Relaxed crystal structures

ScTe5 (P-1), relaxed in r2SCAN:
{"group": "P-1", "cell": {"a": 7.505, "b": 7.942, "c": 9.901, "alpha": 55.25, "beta": 90.04, "gamma": 62.87}, "sites": [["Sc", "2i", 0.7659, 0.1309, 0.8051], ["Te", "2i", 0.7794, 0.0908, 0.1104], ["Te", "2i", 0.7845, 0.6652, 0.9579], ["Te", "2i", 0.6953, 0.6291, 0.5917], ["Te", "2i", 0.7411, 0.6517, 0.2783], ["Te", "2i", 0.2633, 0.8071, 0.5221]]}
